Relaxed structures: Zr4GaSi

In Zr4GaSi, every Zr atom was replaced by Ti, Hf or Ta. Each began in the structure of Zr4GaSi, and the atoms and the lattice relaxed within its symmetry.

Zr4GaSi (I422), relaxed in BEEF-vdW (VASP):
{"group": "I422", "cell": {"a": 6.657, "c": 5.408}, "sites": [["Ga", "2a", 0, 0, 0], ["Si", "2b", 0, 0, 0.5], ["Zr", "8j", 0.1561, 0.3439, 0.75]]}

Zr4GaSi (I422), relaxed in WC (GPAW):
{"group": "I422", "cell": {"a": 6.579, "c": 5.369}, "sites": [["Ga", "2a", 0, 0, 0], ["Si", "2b", 0, 0, 0.5], ["Zr", "8j", 0.1555, 0.3445, 0.75]]}

Ti4GaSi (I422), relaxed in PBEsol (our DFT code):
{"group": "I422", "cell": {"a": 6.142, "c": 4.963}, "sites": [["Ga", "2a", 0, 0, 0], ["Si", "2b", 0, 0, 0.5], ["Ti", "8j", 0.1512, 0.3488, 0.75]]}

Ti4GaSi (I422), relaxed in BEEF-vdW (VASP):
{"group": "I422", "cell": {"a": 6.207, "c": 5.008}, "sites": [["Ga", "2a", 0, 0, 0], ["Si", "2b", 0, 0, 0.5], ["Ti", "8j", 0.1514, 0.3486, 0.75]]}

Ti4GaSi (I422), relaxed in WC (GPAW):
{"group": "I422", "cell": {"a": 6.137, "c": 4.996}, "sites": [["Ga", "2a", 0, 0, 0], ["Si", "2b", 0, 0, 0.5], ["Ti", "8j", 0.1512, 0.3488, 0.75]]}

Hf4GaSi (I422), relaxed in BEEF-vdW (VASP):
{"group": "I422", "cell": {"a": 6.64, "c": 5.243}, "sites": [["Ga", "2a", 0, 0, 0], ["Hf", "8j", 0.1553, 0.3447, 0.75], ["Si", "2b", 0, 0, 0.5]]}

Hf4GaSi (I422), relaxed in WC (GPAW):
{"group": "I422", "cell": {"a": 6.579, "c": 5.227}, "sites": [["Ga", "2a", 0, 0, 0], ["Hf", "8j", 0.1553, 0.3447, 0.75], ["Si", "2b", 0, 0, 0.5]]}

Ta4GaSi (I422), relaxed in PBEsol (our DFT code):
{"group": "I422", "cell": {"a": 6.184, "c": 5.071}, "sites": [["Ga", "2a", 0, 0, 0], ["Si", "2b", 0, 0, 0.5], ["Ta", "8j", 0.1598, 0.3402, 0.75]]}

Ta4GaSi (I422), relaxed in BEEF-vdW (VASP):
{"group": "I422", "cell": {"a": 6.249, "c": 5.119}, "sites": [["Ga", "2a", 0, 0, 0], ["Si", "2b", 0, 0, 0.5], ["Ta", "8j", 0.1599, 0.3401, 0.75]]}

Ta4GaSi (I422), relaxed in WC (GPAW):
{"group": "I422", "cell": {"a": 6.202, "c": 5.098}, "sites": [["Ga", "2a", 0, 0, 0], ["Si", "2b", 0, 0, 0.5], ["Ta", "8j", 0.1595, 0.3405, 0.75]]}

Ta4GaSi (I422), held on the lattice of Zr4GaSi, relaxed in r2SCAN (our DFT code):
{"group": "I422", "cell": {"a": 6.651, "c": 5.392}, "sites": [["Ga", "2a", 0, 0, 0], ["Si", "2b", 0, 0, 0.5], ["Ta", "8j", 0.1619, 0.3381, 0.75]]}

Ta4GaSi (I422), held on the lattice of Zr4GaSi, relaxed in PBEsol (our DFT code):
{"group": "I422", "cell": {"a": 6.573, "c": 5.353}, "sites": [["Ga", "2a", 0, 0, 0], ["Si", "2b", 0, 0, 0.5], ["Ta", "8j", 0.1611, 0.3389, 0.75]]}

Ta4GaSi (I422), held on the lattice of Zr4GaSi, relaxed in BEEF-vdW (VASP):
{"group": "I422", "cell": {"a": 6.657, "c": 5.408}, "sites": [["Ga", "2a", 0, 0, 0], ["Si", "2b", 0, 0, 0.5], ["Ta", "8j", 0.1611, 0.3389, 0.75]]}

Ta4GaSi (I422), held on the lattice of Zr4GaSi, relaxed in WC (GPAW):
{"group": "I422", "cell": {"a": 6.579, "c": 5.369}, "sites": [["Ga", "2a", 0, 0, 0], ["Si", "2b", 0, 0, 0.5], ["Ta", "8j", 0.1605, 0.3395, 0.75]]}
